Relaxed structures from a DFT study of atomic Cl adsorbed on bare Si(111), with adatoms and rest atoms (2×2)

They can include metastable forms and reference structures, such as a clean host or a free molecule. Learned potentials proposed many of the starting structures, and made any amorphous part.

A slab (ClH12Si75, net moment 1 μB), relaxed in r2SCAN+rVV10 with the first 36 atoms held:
88
Lattice="13.3149 0 0 -6.6574 11.531 0 0 0 27" pbc="T T F"
H 2.221 0.004 5
H 8.894 0.004 5.002
H 5.543 1.939 5.002
H 12.199 1.91 5.002
H 2.236 3.848 5.002
H 8.879 3.847 5
H -1.115 5.782 5.002
H 5.541 5.754 5.002
H -4.421 7.691 5.002
H 2.221 7.691 5
H -1.116 9.598 5.002
H 5.543 9.626 5.002
Si 2.219 0 6.497
Si 8.877 0 6.497
Si -1.11 1.922 6.497
Si 5.548 1.922 6.497
Si 2.219 3.844 6.497
Si 8.877 3.844 6.497
Si -1.11 5.766 6.497
Si 5.548 5.766 6.497
Si -4.438 7.687 6.497
Si 2.219 7.687 6.497
Si -1.11 9.609 6.497
Si 5.548 9.609 6.497
Si 0 0 7.282
Si 6.657 0 7.282
Si 3.329 1.922 7.282
Si 9.986 1.922 7.282
Si 0 3.844 7.282
Si 6.657 3.844 7.282
Si -3.329 5.766 7.282
Si 3.329 5.766 7.282
Si 0 7.687 7.282
Si 6.657 7.687 7.282
Si -3.329 9.609 7.282
Si 3.329 9.609 7.282
Si 0.06 0.006 9.623
Si 3.308 1.886 9.619
Si 9.945 1.986 9.628
Si 6.718 3.845 9.625
Si 9.945 5.704 9.629
Si 3.299 5.819 9.625
Si 0.075 7.684 9.628
Si 3.296 9.543 9.629
Si -3.353 9.665 9.623
Si 6.672 0.004 9.664
Si -0.004 3.859 9.664
Si 6.648 7.671 9.663
Si 11.088 0.001 10.069
Si 4.444 3.853 10.118
Si -2.214 7.681 10.069
Si 4.459 0.008 10.482
Si 1.106 1.944 10.482
Si 7.757 1.916 10.529
Si -2.205 3.843 10.519
Si 1.109 5.754 10.529
Si 7.759 5.774 10.531
Si 4.45 7.685 10.531
Si 1.102 9.621 10.52
Si 7.756 9.589 10.468
Si -2.212 7.672 12.339
Si 4.42 11.529 12.34
Si 4.443 3.852 12.379
Si 4.449 0.027 12.877
Si 1.127 1.945 12.876
Si 7.819 2.049 12.933
Si 10.941 3.851 12.926
Si 7.805 5.628 12.936
Si 1.193 5.874 12.933
Si 4.3 7.651 12.936
Si 1.192 9.479 12.927
Si -5.547 9.61 12.861
Si 8.97 0.007 13.451
Si 12.12 1.828 13.463
Si 5.494 2.08 13.53
Si 2.382 3.877 13.53
Si 5.475 5.64 13.521
Si -1.151 5.85 13.452
Si -4.317 7.643 13.466
Si -1.149 9.489 13.465
Si 5.448 9.692 13.465
Si 2.221 0.004 13.582
Si 8.869 3.842 14.035
Si 2.22 7.68 14.035
Si 11.082 0 14.748
Si -2.212 7.675 14.748
Si 4.444 3.853 14.958
Cl -4.449 11.516 15.67
